Relaxed structures from a DFT study of these cases:
- tricarbonyl(2,3-dimethylbutadiene)ruthenium adsorbed on a full inhibitor layer of butanal (bound by butanal → C4H7O* + ½ H2; 5.6 per nm²) on bare TiN(100)
- the reaction Ru(dmbd)(CO)3 → Ru(dmbd)(CO)2* + CO* (Ru(dmbd)(CO)3 = tricarbonyl(2,3-dimethylbutadiene)ruthenium) at a full inhibitor layer of butanal (bound by butanal → C4H7O* + ½ H2; 5.6 per nm²) on bare TiN(100)
- the reaction [C4H7O]* + Ru(dmbd)(CO)3 → [C4H7O]Ru(dmbd)(CO)2* + CO (Ru(dmbd)(CO)3 = tricarbonyl(2,3-dimethylbutadiene)ruthenium) at a full inhibitor layer of butanal (bound by butanal → C4H7O* + ½ H2; 5.6 per nm²) on bare TiN(100)
- the reaction Ru(dmbd)(CO)3 → Ru(CO)3* + dmbd* (Ru(dmbd)(CO)3 = tricarbonyl(2,3-dimethylbutadiene)ruthenium) at a full inhibitor layer of butanal (bound by butanal → C4H7O* + ½ H2; 5.6 per nm²) on bare TiN(100)
- tricarbonyl(2,3-dimethylbutadiene)ruthenium adsorbed on a full inhibitor layer of butanal (bound by butanal → C4H7O* + ½ H2; 5.6 per nm²), less one molecule per cell, on bare TiN(100)
- the reaction Ru(dmbd)(CO)3 → Ru(dmbd)(CO)2* + CO* (Ru(dmbd)(CO)3 = tricarbonyl(2,3-dimethylbutadiene)ruthenium) at a full inhibitor layer of butanal (bound by butanal → C4H7O* + ½ H2; 5.6 per nm²), less one molecule per cell, on bare TiN(100)
- the reaction [C4H7O]* + Ru(dmbd)(CO)3 → [C4H7O]Ru(dmbd)(CO)2* + CO (Ru(dmbd)(CO)3 = tricarbonyl(2,3-dimethylbutadiene)ruthenium) at a full inhibitor layer of butanal (bound by butanal → C4H7O* + ½ H2; 5.6 per nm²), less one molecule per cell, on bare TiN(100)
- the reaction Ru(dmbd)(CO)3 → Ru(CO)3* + dmbd* (Ru(dmbd)(CO)3 = tricarbonyl(2,3-dimethylbutadiene)ruthenium) at a full inhibitor layer of butanal (bound by butanal → C4H7O* + ½ H2; 5.6 per nm²), less one molecule per cell, on bare TiN(100)

They can include metastable forms and reference structures, such as a clean host or a free molecule. Learned potentials proposed many of the starting structures, and made any amorphous part.

A slab (C49H80N80O13RuTi80), relaxed in r2SCAN+rVV10 with the first 80 atoms held:
303
Lattice="13.3585 0 0 0 13.3585 0 0 0 32.5" pbc="T T F"
N 0 0 6
N 6.679 0 6
Ti 4.676 0.668 6
Ti 11.355 0.668 6
N 2.672 1.336 6
N 9.351 1.336 6
Ti 0.668 2.004 6
Ti 7.347 2.004 6
N 5.343 2.672 6
N 12.023 2.672 6
Ti 3.34 3.34 6
Ti 10.019 3.34 6
N 1.336 4.008 6
N 8.015 4.008 6
Ti 6.011 4.676 6
Ti 12.691 4.676 6
N 4.008 5.343 6
N 10.687 5.343 6
Ti 2.004 6.011 6
Ti 8.683 6.011 6
N 0 6.679 6
N 6.679 6.679 6
Ti 4.676 7.347 6
Ti 11.355 7.347 6
N 2.672 8.015 6
N 9.351 8.015 6
Ti 0.668 8.683 6
Ti 7.347 8.683 6
N 5.343 9.351 6
N 12.023 9.351 6
Ti 3.34 10.019 6
Ti 10.019 10.019 6
N 1.336 10.687 6
N 8.015 10.687 6
Ti 6.011 11.355 6
Ti 12.691 11.355 6
N 4.008 12.023 6
N 10.687 12.023 6
Ti 2.004 12.691 6
Ti 8.683 12.691 6
Ti 0 0 8.112
Ti 6.679 0 8.112
N 4.676 0.668 8.112
N 11.355 0.668 8.112
Ti 2.672 1.336 8.112
Ti 9.351 1.336 8.112
N 0.668 2.004 8.112
N 7.347 2.004 8.112
Ti 5.343 2.672 8.112
Ti 12.023 2.672 8.112
N 3.34 3.34 8.112
N 10.019 3.34 8.112
Ti 1.336 4.008 8.112
Ti 8.015 4.008 8.112
N 6.011 4.676 8.112
N 12.691 4.676 8.112
Ti 4.008 5.343 8.112
Ti 10.687 5.343 8.112
N 2.004 6.011 8.112
N 8.683 6.011 8.112
Ti 0 6.679 8.112
Ti 6.679 6.679 8.112
N 4.676 7.347 8.112
N 11.355 7.347 8.112
Ti 2.672 8.015 8.112
Ti 9.351 8.015 8.112
N 0.668 8.683 8.112
N 7.347 8.683 8.112
Ti 5.343 9.351 8.112
Ti 12.023 9.351 8.112
N 3.34 10.019 8.112
N 10.019 10.019 8.112
Ti 1.336 10.687 8.112
Ti 8.015 10.687 8.112
N 6.011 11.355 8.112
N 12.691 11.355 8.112
Ti 4.008 12.023 8.112
Ti 10.687 12.023 8.112
N 2.004 12.691 8.112
N 8.683 12.691 8.112
Ti 4.666 0.649 10.223
Ti 11.37 0.658 10.222
N 2.674 1.342 10.229
N 9.353 1.33 10.241
Ti 0.669 1.988 10.222
Ti 7.349 2.024 10.213
N 5.338 2.665 10.24
N 12.022 2.676 10.225
Ti 3.347 3.366 10.217
Ti 10.003 3.352 10.208
N 1.328 4.006 10.249
Ti 6.013 4.666 10.233
Ti 12.679 4.711 10.211
Ti 2.014 6.007 10.238
Ti 8.709 6.006 10.229
Ti 4.673 7.346 10.233
Ti 11.352 7.355 10.23
Ti 0.64 8.669 10.226
Ti 7.358 8.712 10.23
Ti 3.372 10.037 10.219
Ti 10.03 9.996 10.23
N 1.338 10.678 10.235
Ti 6.003 11.33 10.219
Ti 12.687 11.362 10.229
N 10.683 12.016 10.236
Ti 1.993 12.691 10.222
Ti 8.678 12.67 10.219
N 6.678 13.356 10.234
N 8.013 4.012 10.265
N 4.012 5.349 10.271
N 10.688 5.349 10.262
N 0.003 6.684 10.271
N 6.689 6.683 10.259
N 2.669 8.024 10.259
N 9.35 8.012 10.276
N 5.349 9.342 10.268
N 12.023 9.353 10.274
N 8.02 10.688 10.269
N 4.007 12.026 10.263
N 0.001 13.356 10.267
Ti 6.669 0 12.206
Ti 2.664 1.332 12.209
Ti 12.034 2.649 12.196
N 12.68 4.656 12.245
Ti 1.328 10.698 12.21
Ti 10.697 12.043 12.22
N 4.671 0.674 12.326
N 11.353 0.672 12.344
Ti 9.336 1.332 12.295
N 0.667 2.005 12.332
N 7.326 1.978 12.289
Ti 5.342 2.679 12.302
N 3.311 3.329 12.291
N 10.045 3.329 12.26
Ti 1.333 4.022 12.305
N 6.042 4.675 12.318
N 2.034 6.019 12.324
N 8.677 5.986 12.294
Ti 6.673 6.669 12.26
N 4.679 7.327 12.316
N 11.359 7.352 12.317
Ti 2.69 8.011 12.287
N 0.675 8.697 12.338
N 7.336 8.69 12.29
N 3.329 10.038 12.265
N 10.026 10.034 12.308
N 6.01 11.365 12.318
N 12.695 11.366 12.32
N 2 12.693 12.314
N 8.686 12.706 12.315
Ti 8.021 3.99 12.436
Ti 13.342 6.698 12.435
Ti 4.007 5.335 12.467
Ti 10.696 5.315 12.543
Ti 9.369 8.017 12.492
Ti 5.356 9.367 12.483
Ti 8.022 10.705 12.54
Ti 0.007 0.011 12.596
Ti 12.032 9.362 12.591
Ti 4 12.037 12.554
O 8.228 3.577 14.348
O 0.115 6.361 14.319
O 9.103 7.948 14.318
O 5.084 9.197 14.331
O 0.042 0.019 14.419
O 4.208 4.989 14.373
O 10.743 5.237 14.364
O 11.975 9.377 14.411
O 7.976 10.813 14.372
O 3.943 12.071 14.384
H 7.961 0.91 14.726
H 3.752 2.349 14.671
C 9.124 2.683 14.697
H 12.944 3.778 14.726
H 2.641 10.007 14.695
C 8.958 1.33 14.796
C 5.025 4.033 14.773
C 0.911 5.412 14.757
C 4.762 2.698 14.855
H 10.117 3.086 14.914
C 0.612 4.091 14.894
H 1.92 5.73 15.034
C 4.102 8.552 14.957
H 9.948 12.811 15.05
H 6.025 4.358 15.071
H 7.965 5.678 15.104
C 8.049 7.784 15.113
C 2.841 9.022 15.103
H 5.679 0.79 15.198
H 10.999 0.85 15.209
H 1.552 2.201 15.307
H 4.397 7.602 15.4
H 6.48 11.812 15.364
C 10.002 0.475 15.45
C 7.511 6.599 15.46
H 0.978 8.03 15.477
H 7.639 8.709 15.516
C 7.404 11.24 15.495
C 5.655 1.792 15.646
H 6.669 2.192 15.631
C 10.731 5.579 15.648
C 11.442 9.574 15.614
C 3.506 12.352 15.608
C 1.505 3.217 15.72
H 2.515 3.627 15.696
H 10.831 10.477 15.701
H 2.745 13.136 15.662
C 13.289 13.311 15.745
H 10.368 6.587 15.84
H 0.094 11.243 15.891
C 1.81 8.464 16.038
H 13.156 0.918 16.232
H 5.574 6.05 16.259
H 11.493 3.776 16.404
C 13.324 12.172 16.442
H 12.232 7.863 16.506
C 11.13 4.773 16.642
C 6.515 6.509 16.578
H 2.822 6.609 16.604
H 1.366 9.318 16.566
H 4.657 10.92 16.594
C 11.625 8.753 16.655
C 7.895 10.954 16.708
C 3.931 11.721 16.711
H 8.792 10.34 16.754
H 6.265 7.519 16.918
C 9.806 0.429 16.965
C 5.187 1.685 17.096
C 2.337 7.47 17.064
H 8.77 0.19 17.208
H 4.142 1.37 17.156
C 1.054 3.155 17.18
H 0.039 2.765 17.286
H 10.034 1.404 17.405
H 7.314 4.671 17.419
H 10.445 13.032 17.428
H 5.276 2.658 17.582
H 1.074 4.155 17.617
H 5.789 0.965 17.656
C 7.086 5.692 17.74
H 1.522 7.09 17.686
H 3.077 7.939 17.72
H 1.726 2.512 17.756
H 6.409 12.003 17.806
C 13.142 12.066 17.921
C 11.004 8.962 17.997
C 7.263 11.347 17.998
H 2.603 12.739 18.014
C 11.129 5.159 18.082
H 8.018 6.135 18.103
H 10.145 8.286 18.119
H 10.593 9.975 18.063
H 12.204 11.529 18.117
C 3.455 12.055 18.085
H 10.612 6.115 18.202
O 3.648 4.789 18.306
H 6.068 9.553 18.257
H 0.561 11.408 18.322
H 12.333 0.676 18.391
H 12.162 5.323 18.423
H 2.322 10.223 18.396
H 0.725 0.556 18.557
H 6.384 5.639 18.576
H 7.972 11.926 18.604
H 4.237 12.602 18.631
C 13.146 0.015 18.699
H 9.457 3.905 18.682
C 6.821 10.124 18.805
H 11.036 3.153 18.906
C 3.08 10.82 18.905
C 10.489 4.098 18.977
H 7.667 9.456 18.989
H 12.366 7.692 19.104
C 11.984 8.715 19.143
H 12.841 9.388 19.08
H 3.95 10.179 19.056
C 3.971 4.293 19.289
H 2.917 1.449 19.513
H 6.401 10.412 19.772
H 13.029 13.181 19.767
H 1.075 2.928 19.897
H 2.695 11.101 19.888
O 7.205 2.308 19.957
H 10.494 4.405 20.025
H 11.505 8.858 20.114
C 6.203 2.752 20.289
C 3.323 1.616 20.505
H 3.845 0.758 20.912
Ru 4.518 3.426 20.899
C 1.206 2.977 20.977
H 1.013 3.998 21.302
H 0.441 2.334 21.425
C 2.565 2.48 21.37
C 5.135 5.056 21.681
O 5.497 6.021 22.183
H 4.728 1.288 22.611
C 3.2 2.859 22.589
C 4.518 2.332 22.813
H 1.964 4.57 23.097
C 2.568 3.798 23.572
H 5.059 2.734 23.662
H 1.917 3.235 24.249
H 3.331 4.283 24.181

A slab (C49H80N80O13RuTi80), relaxed in r2SCAN+rVV10 with the first 80 atoms held:
303
Lattice="13.3585 0 0 0 13.3585 0 0 0 32.5" pbc="T T F"
N 0 0 6
N 6.679 0 6
Ti 4.676 0.668 6
Ti 11.355 0.668 6
N 2.672 1.336 6
N 9.351 1.336 6
Ti 0.668 2.004 6
Ti 7.347 2.004 6
N 5.343 2.672 6
N 12.023 2.672 6
Ti 3.34 3.34 6
Ti 10.019 3.34 6
N 1.336 4.008 6
N 8.015 4.008 6
Ti 6.011 4.676 6
Ti 12.691 4.676 6
N 4.008 5.343 6
N 10.687 5.343 6
Ti 2.004 6.011 6
Ti 8.683 6.011 6
N 0 6.679 6
N 6.679 6.679 6
Ti 4.676 7.347 6
Ti 11.355 7.347 6
N 2.672 8.015 6
N 9.351 8.015 6
Ti 0.668 8.683 6
Ti 7.347 8.683 6
N 5.343 9.351 6
N 12.023 9.351 6
Ti 3.34 10.019 6
Ti 10.019 10.019 6
N 1.336 10.687 6
N 8.015 10.687 6
Ti 6.011 11.355 6
Ti 12.691 11.355 6
N 4.008 12.023 6
N 10.687 12.023 6
Ti 2.004 12.691 6
Ti 8.683 12.691 6
Ti 0 0 8.112
Ti 6.679 0 8.112
N 4.676 0.668 8.112
N 11.355 0.668 8.112
Ti 2.672 1.336 8.112
Ti 9.351 1.336 8.112
N 0.668 2.004 8.112
N 7.347 2.004 8.112
Ti 5.343 2.672 8.112
Ti 12.023 2.672 8.112
N 3.34 3.34 8.112
N 10.019 3.34 8.112
Ti 1.336 4.008 8.112
Ti 8.015 4.008 8.112
N 6.011 4.676 8.112
N 12.691 4.676 8.112
Ti 4.008 5.343 8.112
Ti 10.687 5.343 8.112
N 2.004 6.011 8.112
N 8.683 6.011 8.112
Ti 0 6.679 8.112
Ti 6.679 6.679 8.112
N 4.676 7.347 8.112
N 11.355 7.347 8.112
Ti 2.672 8.015 8.112
Ti 9.351 8.015 8.112
N 0.668 8.683 8.112
N 7.347 8.683 8.112
Ti 5.343 9.351 8.112
Ti 12.023 9.351 8.112
N 3.34 10.019 8.112
N 10.019 10.019 8.112
Ti 1.336 10.687 8.112
Ti 8.015 10.687 8.112
N 6.011 11.355 8.112
N 12.691 11.355 8.112
Ti 4.008 12.023 8.112
Ti 10.687 12.023 8.112
N 2.004 12.691 8.112
N 8.683 12.691 8.112
Ti 4.665 0.65 10.221
Ti 11.367 0.659 10.219
N 2.673 1.342 10.23
N 9.353 1.331 10.241
Ti 0.668 1.987 10.223
Ti 7.349 2.025 10.212
N 5.338 2.666 10.239
N 12.022 2.677 10.227
Ti 3.346 3.365 10.215
Ti 10.003 3.352 10.209
N 1.327 4.006 10.249
Ti 6.013 4.668 10.235
Ti 12.678 4.712 10.211
Ti 2.013 6.008 10.238
Ti 8.707 6.006 10.23
Ti 4.673 7.345 10.233
Ti 11.355 7.356 10.231
Ti 0.641 8.667 10.227
Ti 7.357 8.712 10.231
Ti 3.372 10.036 10.217
Ti 10.031 9.997 10.23
N 1.338 10.678 10.235
Ti 6.004 11.33 10.216
Ti 12.688 11.361 10.23
N 10.684 12.016 10.235
Ti 1.996 12.69 10.224
Ti 8.678 12.67 10.218
N 6.678 13.357 10.232
N 8.012 4.013 10.264
N 4.011 5.349 10.271
N 10.688 5.35 10.262
N 0.003 6.684 10.275
N 6.689 6.684 10.262
N 2.669 8.023 10.259
N 9.35 8.012 10.276
N 5.349 9.342 10.268
N 12.024 9.353 10.274
N 8.02 10.688 10.269
N 4.008 12.026 10.261
N 0.002 13.355 10.265
Ti 6.671 0.003 12.204
Ti 2.664 1.329 12.212
Ti 12.032 2.651 12.199
N 12.678 4.657 12.244
Ti 1.334 10.697 12.209
Ti 10.694 12.041 12.219
N 4.673 0.677 12.322
N 11.35 0.673 12.342
Ti 9.34 1.331 12.297
N 0.666 2.002 12.343
N 7.324 1.98 12.287
Ti 5.335 2.68 12.299
N 3.309 3.328 12.287
N 10.044 3.33 12.261
Ti 1.33 4.013 12.301
N 6.039 4.676 12.322
N 2.033 6.016 12.324
N 8.677 5.987 12.29
Ti 6.674 6.669 12.271
N 4.678 7.325 12.316
N 11.361 7.354 12.32
Ti 2.689 8.012 12.29
N 0.676 8.694 12.341
N 7.335 8.694 12.287
N 3.332 10.039 12.259
N 10.026 10.035 12.308
N 6.01 11.366 12.311
N 12.697 11.365 12.323
N 2.005 12.69 12.321
N 8.686 12.706 12.314
Ti 8.019 3.989 12.433
Ti 4.001 5.336 12.467
Ti 10.692 5.319 12.542
Ti 13.347 6.692 12.451
Ti 9.371 8.023 12.483
Ti 5.355 9.366 12.478
Ti 8.016 10.708 12.547
Ti 4.011 12.04 12.549
Ti 0.002 0.013 12.565
Ti 12.037 9.363 12.598
O 8.226 3.582 14.344
O 0.14 6.329 14.323
O 9.092 7.955 14.312
O 5.065 9.191 14.327
O 4.172 4.978 14.374
O 10.728 5.256 14.361
O 11.992 9.397 14.415
O 7.956 10.821 14.369
O 3.992 12.085 14.384
O 0.011 13.327 14.415
H 7.951 0.92 14.702
H 3.698 2.341 14.716
C 9.117 2.688 14.701
H 12.843 3.79 14.718
H 2.648 10.066 14.657
C 8.949 1.335 14.791
C 4.99 4.017 14.764
C 0.891 5.347 14.78
C 4.715 2.686 14.871
H 10.106 3.091 14.937
C 0.522 4.045 14.921
C 4.055 8.566 14.928
H 6.002 4.333 15.03
H 1.907 5.623 15.073
H 7.939 5.673 15.065
C 8.004 7.782 15.054
C 2.806 9.071 15.06
H 9.909 12.809 15.108
H 5.666 0.785 15.153
H 10.976 0.835 15.276
H 1.336 2.095 15.314
C 7.459 6.594 15.385
H 4.316 7.604 15.367
H 0.92 8.109 15.407
H 7.565 8.702 15.436
H 0.443 11.56 15.381
C 9.964 0.479 15.49
C 7.426 11.188 15.534
H 6.494 11.756 15.469
C 0.05 12.573 15.514
C 5.651 1.782 15.613
H 6.656 2.197 15.551
C 10.685 5.628 15.637
C 11.516 9.64 15.635
C 3.494 12.398 15.577
H 2.8 13.245 15.585
H 10.999 10.597 15.743
C 1.324 3.098 15.761
H 2.355 3.456 15.814
H 10.323 6.641 15.797
C 1.743 8.548 15.977
H 5.505 6.048 16.144
H 11.414 3.837 16.441
C 6.437 6.512 16.481
H 12.17 7.856 16.492
H 1.298 9.418 16.478
H 2.722 6.697 16.613
C 11.053 4.838 16.655
C 11.646 8.794 16.663
H 8.875 10.235 16.677
C 7.974 10.843 16.707
H 4.44 10.874 16.651
C 3.764 11.725 16.704
C 12.988 13.002 16.711
H 12.598 0.654 16.775
H 6.178 7.526 16.803
C 9.701 0.473 16.997
C 2.225 7.57 17.04
C 5.265 1.648 17.084
H 8.655 0.238 17.199
H 4.24 1.284 17.19
H 13.081 2.677 17.181
C 0.764 3.004 17.183
H 9.907 1.46 17.42
H 7.252 4.697 17.352
H 10.316 13.092 17.513
H 5.925 0.948 17.6
H 5.345 2.619 17.578
H 1.382 7.207 17.631
H 0.804 3.983 17.668
C 6.985 5.711 17.664
H 2.94 8.051 17.717
H 1.334 2.294 17.786
H 0.266 11.324 17.853
H 6.545 11.838 17.925
H 2.494 12.94 17.884
C 11.071 9.035 18.019
C 7.399 11.164 18.042
C 3.092 12.03 18.001
C 12.944 12.175 17.951
C 11.024 5.247 18.088
H 7.89 6.179 18.06
H 10.671 10.052 18.081
H 11.945 11.734 18.062
H 3.621 3.827 18.208
H 10.499 6.201 18.187
H 10.21 8.369 18.175
H 2.374 11.227 18.219
H 6.144 9.407 18.286
H 12.051 5.425 18.441
H 6.253 5.634 18.47
H 3.764 5.602 18.57
H 8.141 11.701 18.647
H 9.354 3.989 18.681
H 7.799 9.186 18.849
C 6.974 9.901 18.797
H 10.937 3.251 18.931
C 3.511 4.616 18.944
C 10.382 4.192 18.987
H 12.937 9.461 19.05
H 3.378 2.072 19.115
H 12.452 7.768 19.107
C 12.078 8.794 19.143
H 4.716 12.986 19.101
H 0.872 0.076 19.188
C 4.022 12.151 19.205
C 13.239 12.977 19.217
H 12.509 0.425 19.331
H 4.609 11.239 19.333
H 0.712 5.773 19.651
H 6.663 10.128 19.819
O 7.022 2.841 19.893
C 2.442 4.555 19.905
H 10.369 4.51 20.031
H 2.18 6.678 19.999
H 11.626 8.952 20.124
H 3.446 12.302 20.12
H 13.181 12.347 20.106
C 3.127 2.234 20.156
C 1.631 5.769 20.246
C 6.026 3.266 20.267
C 2.234 3.294 20.534
H 3.07 1.325 20.744
Ru 4.337 3.935 20.87
H 0.238 2.808 21.076
C 4.892 5.702 21.333
H 1.345 5.81 21.296
C 1.178 3.07 21.573
O 5.197 6.784 21.556
H 1.447 2.236 22.22
H 0.993 3.946 22.193
C 4.421 3.296 22.671
O 4.441 2.899 23.746

A slab (C40H70N80O10Ti80), relaxed in r2SCAN+rVV10 with the first 80 atoms held:
280
Lattice="13.3585 0 0 0 13.3585 0 0 0 27.5" pbc="T T F"
N 0 0 6
N 6.679 0 6
Ti 4.676 0.668 6
Ti 11.355 0.668 6
N 2.672 1.336 6
N 9.351 1.336 6
Ti 0.668 2.004 6
Ti 7.347 2.004 6
N 5.343 2.672 6
N 12.023 2.672 6
Ti 3.34 3.34 6
Ti 10.019 3.34 6
N 1.336 4.008 6
N 8.015 4.008 6
Ti 6.011 4.676 6
Ti 12.691 4.676 6
N 4.008 5.343 6
N 10.687 5.343 6
Ti 2.004 6.011 6
Ti 8.683 6.011 6
N 0 6.679 6
N 6.679 6.679 6
Ti 4.676 7.347 6
Ti 11.355 7.347 6
N 2.672 8.015 6
N 9.351 8.015 6
Ti 0.668 8.683 6
Ti 7.347 8.683 6
N 5.343 9.351 6
N 12.023 9.351 6
Ti 3.34 10.019 6
Ti 10.019 10.019 6
N 1.336 10.687 6
N 8.015 10.687 6
Ti 6.011 11.355 6
Ti 12.691 11.355 6
N 4.008 12.023 6
N 10.687 12.023 6
Ti 2.004 12.691 6
Ti 8.683 12.691 6
Ti 0 0 8.112
Ti 6.679 0 8.112
N 4.676 0.668 8.112
N 11.355 0.668 8.112
Ti 2.672 1.336 8.112
Ti 9.351 1.336 8.112
N 0.668 2.004 8.112
N 7.347 2.004 8.112
Ti 5.343 2.672 8.112
Ti 12.023 2.672 8.112
N 3.34 3.34 8.112
N 10.019 3.34 8.112
Ti 1.336 4.008 8.112
Ti 8.015 4.008 8.112
N 6.011 4.676 8.112
N 12.691 4.676 8.112
Ti 4.008 5.343 8.112
Ti 10.687 5.343 8.112
N 2.004 6.011 8.112
N 8.683 6.011 8.112
Ti 0 6.679 8.112
Ti 6.679 6.679 8.112
N 4.676 7.347 8.112
N 11.355 7.347 8.112
Ti 2.672 8.015 8.112
Ti 9.351 8.015 8.112
N 0.668 8.683 8.112
N 7.347 8.683 8.112
Ti 5.343 9.351 8.112
Ti 12.023 9.351 8.112
N 3.34 10.019 8.112
N 10.019 10.019 8.112
Ti 1.336 10.687 8.112
Ti 8.015 10.687 8.112
N 6.011 11.355 8.112
N 12.691 11.355 8.112
Ti 4.008 12.023 8.112
Ti 10.687 12.023 8.112
N 2.004 12.691 8.112
N 8.683 12.691 8.112
Ti 4.665 0.65 10.221
Ti 11.367 0.66 10.219
N 2.674 1.342 10.23
N 9.352 1.331 10.241
Ti 0.669 1.987 10.223
Ti 7.349 2.025 10.212
N 5.338 2.665 10.24
N 12.022 2.677 10.227
Ti 3.347 3.365 10.216
Ti 10.004 3.352 10.209
N 1.327 4.006 10.25
Ti 6.013 4.668 10.234
Ti 12.679 4.712 10.211
Ti 2.013 6.007 10.238
Ti 8.708 6.006 10.23
Ti 4.673 7.345 10.232
Ti 11.355 7.356 10.231
Ti 0.64 8.667 10.227
Ti 7.357 8.712 10.231
Ti 3.372 10.037 10.218
Ti 10.031 9.997 10.23
N 1.338 10.678 10.236
Ti 6.004 11.33 10.216
Ti 12.688 11.362 10.23
N 10.684 12.016 10.235
Ti 1.996 12.69 10.224
Ti 8.679 12.67 10.218
N 6.678 13.357 10.232
N 8.012 4.013 10.264
N 4.011 5.349 10.27
N 10.688 5.35 10.262
N 0.003 6.684 10.275
N 6.689 6.684 10.26
N 2.669 8.023 10.259
N 9.351 8.012 10.276
N 5.349 9.342 10.268
N 12.024 9.353 10.274
N 8.02 10.688 10.269
N 4.008 12.026 10.261
N 0.001 13.356 10.265
Ti 6.672 0.003 12.204
Ti 2.665 1.329 12.212
Ti 12.032 2.651 12.199
N 12.679 4.656 12.245
Ti 1.334 10.697 12.209
Ti 10.694 12.041 12.219
N 4.673 0.676 12.323
N 11.349 0.674 12.342
Ti 9.338 1.332 12.297
N 0.666 2.004 12.342
N 7.324 1.98 12.286
Ti 5.338 2.678 12.3
N 3.311 3.326 12.288
N 10.044 3.33 12.261
Ti 1.33 4.013 12.302
N 6.04 4.676 12.32
N 2.033 6.016 12.324
N 8.678 5.987 12.291
Ti 6.674 6.669 12.267
N 4.678 7.325 12.315
N 11.361 7.353 12.32
Ti 2.688 8.011 12.287
N 0.676 8.695 12.34
N 7.335 8.693 12.288
N 3.33 10.038 12.262
N 10.026 10.035 12.309
N 6.01 11.366 12.311
N 12.697 11.366 12.325
N 2.006 12.69 12.322
N 8.686 12.706 12.314
Ti 8.018 3.99 12.432
Ti 4.003 5.336 12.464
Ti 10.693 5.317 12.544
Ti 13.347 6.692 12.453
Ti 9.373 8.022 12.483
Ti 5.354 9.365 12.479
Ti 8.015 10.707 12.544
Ti 0.003 0.015 12.559
Ti 12.037 9.363 12.597
Ti 4.011 12.04 12.551
O 8.22 3.588 14.344
O 0.137 6.332 14.325
O 9.102 7.954 14.313
O 5.066 9.196 14.325
O 4.182 4.981 14.367
O 10.734 5.247 14.363
O 11.992 9.393 14.415
O 7.95 10.821 14.368
O 3.992 12.087 14.386
O 0.011 13.343 14.411
H 7.923 0.934 14.702
H 3.724 2.339 14.708
C 9.105 2.688 14.701
H 12.866 3.784 14.734
H 2.624 10.028 14.691
C 8.926 1.337 14.79
C 5 4.026 14.771
C 0.898 5.356 14.782
C 4.735 2.694 14.881
H 10.097 3.084 14.937
C 0.542 4.052 14.931
C 4.072 8.558 14.939
H 6.005 4.351 15.054
H 1.913 5.645 15.07
H 7.949 5.678 15.08
C 8.02 7.787 15.066
C 2.817 9.039 15.092
H 9.868 12.802 15.11
H 5.67 0.804 15.284
H 10.949 0.819 15.276
H 1.356 2.105 15.323
C 7.475 6.601 15.404
H 4.353 7.601 15.376
H 7.585 8.709 15.446
H 0.38 11.556 15.365
H 6.47 11.762 15.438
C 9.934 0.472 15.489
H 0.964 8.03 15.494
C 7.403 11.197 15.521
C 0.02 12.581 15.504
C 10.69 5.61 15.641
C 11.494 9.631 15.627
C 3.475 12.398 15.571
H 2.772 13.238 15.568
C 5.639 1.821 15.696
H 6.649 2.227 15.659
H 2.408 3.465 15.747
H 10.958 10.579 15.724
C 1.374 3.115 15.754
H 10.32 6.619 15.807
C 1.791 8.491 16.04
H 5.509 6.075 16.135
H 11.437 3.822 16.441
C 6.442 6.523 16.488
H 12.165 7.862 16.501
H 1.337 9.352 16.548
C 11.065 4.819 16.656
H 2.81 6.654 16.661
C 11.623 8.791 16.66
H 8.84 10.26 16.691
H 4.42 10.885 16.659
C 7.936 10.865 16.704
C 3.736 11.73 16.703
C 12.969 13.011 16.704
H 12.613 0.675 16.783
H 6.192 7.537 16.817
C 9.671 0.472 16.996
C 2.33 7.533 17.097
H 8.622 0.246 17.197
H 4.165 1.375 17.239
C 5.185 1.756 17.155
C 0.898 3.046 17.208
H 13.214 2.732 17.278
H 7.232 4.693 17.346
H 9.887 1.458 17.415
H 10.279 13.087 17.515
H 5.214 2.753 17.602
H 5.838 1.098 17.734
H 0.98 4.027 17.681
C 6.961 5.702 17.67
H 1.519 7.179 17.737
H 3.073 8.03 17.728
H 1.497 2.332 17.78
H 0.204 11.302 17.82
H 6.496 11.873 17.9
C 12.891 12.158 17.926
H 2.42 12.922 17.851
C 11.024 9.028 18.007
C 7.348 11.198 18.03
H 11.886 11.725 18.006
C 3.041 12.031 17.988
C 11.022 5.226 18.09
H 7.858 6.159 18.095
H 10.166 8.356 18.15
H 10.614 10.042 18.06
H 10.507 6.187 18.181
H 2.343 11.211 18.208
H 6.083 9.449 18.281
H 12.045 5.386 18.46
H 6.209 5.618 18.459
H 8.085 11.738 18.638
H 9.323 3.994 18.653
C 6.914 9.943 18.792
H 10.89 3.231 18.931
H 7.736 9.224 18.851
C 10.349 4.18 18.977
H 12.396 7.776 19.123
C 12.015 8.799 19.147
H 12.871 9.472 19.063
H 4.646 13.027 19.074
H 0.808 0.012 19.214
C 3.954 12.195 19.201
C 13.171 12.925 19.215
H 12.449 0.379 19.338
H 4.541 11.29 19.367
H 6.6 10.179 19.81
H 10.327 4.498 20.021
H 11.547 8.96 20.12
H 13.091 12.274 20.087
H 3.365 12.378 20.103
